Relaxed structures: CoAl(110) on SrF2(111) (fluorite structure)

The metal film is strained to fit the substrate, and the learned potential PET-MAD placed it. DFT then relaxed the substrate's upper half and the film's two nearest planes, with the rest of the film rigid.

The substrate's slab alone (48 F and 24 Sr atoms), relaxed in r2SCAN+rVV10:
72
Lattice="-4.0753 7.0586 0 -10.1882 -10.5879 0 0 0 27.7534" pbc="T T F"
F -10.181 -8.236 5.5
F -12.219 -4.706 5.5
F -8.144 -4.706 5.5
F -10.181 -1.177 5.5
F -6.106 -1.177 5.5
F -2.031 -1.177 5.5
F -8.144 2.352 5.5
F -4.069 2.352 5.5
Sr -10.184 -5.882 6.324
Sr -6.109 -5.882 6.324
Sr -12.222 -2.353 6.324
Sr -8.146 -2.353 6.324
Sr -4.071 -2.353 6.324
Sr -6.109 1.176 6.324
Sr -2.033 1.176 6.324
Sr -4.071 4.706 6.324
F -12.22 -7.058 7.173
F -8.145 -7.058 7.173
F -14.258 -3.529 7.173
F -10.183 -3.529 7.173
F -6.107 -3.529 7.173
F -8.145 0.001 7.173
F -4.07 0.001 7.173
F -6.108 3.53 7.173
F -10.187 -5.883 8.812
F -6.111 -5.883 8.812
F -12.224 -2.354 8.812
F -8.149 -2.354 8.812
F -4.074 -2.354 8.812
F -6.111 1.176 8.812
F -2.036 1.176 8.812
F -4.074 4.705 8.812
Sr -8.151 -7.059 9.662
Sr -10.188 -3.529 9.662
Sr -6.113 -3.529 9.662
Sr -8.151 0 9.662
Sr -4.075 0 9.662
Sr 0 0 9.662
Sr -6.113 3.529 9.662
Sr -2.038 3.529 9.662
F -10.187 -8.235 10.514
F -12.225 -4.706 10.514
F -8.149 -4.706 10.514
F -10.187 -1.176 10.514
F -6.112 -1.176 10.514
F -2.036 -1.176 10.514
F -8.149 2.353 10.514
F -4.074 2.353 10.514
F -8.149 -7.062 12.153
F -10.187 -3.533 12.153
F -6.111 -3.533 12.153
F -8.149 -0.004 12.153
F -4.074 -0.004 12.153
F -6.111 3.525 12.153
F -2.036 3.525 12.153
F -4.074 7.055 12.153
Sr -10.189 -8.238 13.002
Sr -12.226 -4.708 13.002
Sr -8.151 -4.708 13.002
Sr -10.189 -1.179 13.002
Sr -6.114 -1.179 13.002
Sr -2.038 -1.179 13.002
Sr -8.151 2.35 13.002
Sr -4.076 2.35 13.002
F -10.188 -5.885 13.824
F -6.113 -5.885 13.824
F -12.226 -2.355 13.824
F -8.15 -2.355 13.824
F -4.075 -2.355 13.824
F -6.113 1.174 13.824
F -2.038 1.174 13.824
F -4.075 4.703 13.824

The strained film alone (40 Al and 40 Co atoms), relaxed in r2SCAN+rVV10:
80
Lattice="-4.0753 7.0586 0 -10.1882 -10.5879 0 0 0 27.7534" pbc="T T F"
Al -8.957 -8.561 16.079
Al -6.919 -6.443 16.079
Al -12.014 -6.09 16.079
Al -4.882 -4.326 16.079
Al -9.976 -3.973 16.079
Al -2.844 -2.208 16.079
Al -7.938 -1.855 16.079
Al -0.807 -0.09 16.079
Al -5.901 0.263 16.079
Al -3.863 2.38 16.079
Co -9.465 -6.269 16.234
Co -7.427 -4.151 16.234
Co -12.521 -3.798 16.234
Co -5.39 -2.033 16.234
Co -10.484 -1.68 16.234
Co -3.352 0.084 16.234
Co -8.446 0.437 16.234
Co -1.314 2.202 16.234
Co -6.408 2.555 16.234
Co -4.371 4.672 16.234
Al -10.485 -7.328 18.114
Al -8.448 -5.21 18.114
Al -6.41 -3.093 18.114
Al -11.504 -2.74 18.114
Al -4.372 -0.975 18.114
Al -9.466 -0.622 18.114
Al -2.335 1.142 18.114
Al -7.429 1.495 18.114
Al -5.391 3.613 18.114
Al -3.353 5.731 18.114
Co -9.975 -9.622 18.151
Co -7.938 -7.504 18.151
Co -5.9 -5.387 18.151
Co -10.994 -5.034 18.151
Co -3.862 -3.269 18.151
Co -8.957 -2.916 18.151
Co -1.825 -1.152 18.151
Co -6.919 -0.799 18.151
Co -4.881 1.319 18.151
Co -2.844 3.436 18.151
Al -8.956 -8.564 20.09
Al -6.919 -6.446 20.09
Co -9.466 -6.27 20.09
Al -12.013 -6.093 20.09
Al -4.881 -4.329 20.09
Co -7.428 -4.152 20.09
Al -9.975 -3.976 20.09
Co -12.522 -3.799 20.09
Al -2.843 -2.211 20.09
Co -5.39 -2.035 20.09
Al -7.937 -1.858 20.09
Co -10.485 -1.682 20.09
Al -0.806 -0.094 20.09
Co -3.353 0.083 20.09
Al -5.9 0.259 20.09
Co -8.447 0.436 20.09
Co -1.315 2.2 20.09
Al -3.862 2.377 20.09
Co -6.409 2.553 20.09
Co -4.372 4.671 20.09
Co -9.975 -9.623 22.082
Co -7.937 -7.505 22.082
Al -10.485 -7.329 22.082
Co -5.9 -5.388 22.082
Al -8.447 -5.211 22.082
Co -10.994 -5.035 22.082
Co -3.862 -3.27 22.082
Al -6.409 -3.094 22.082
Co -8.956 -2.917 22.082
Al -11.503 -2.74 22.082
Co -1.825 -1.152 22.082
Al -4.372 -0.976 22.082
Co -6.919 -0.799 22.082
Al -9.466 -0.623 22.082
Al -2.334 1.142 22.082
Co -4.881 1.318 22.082
Al -7.428 1.495 22.082
Co -2.843 3.436 22.082
Al -5.39 3.612 22.082
Al -3.353 5.73 22.082
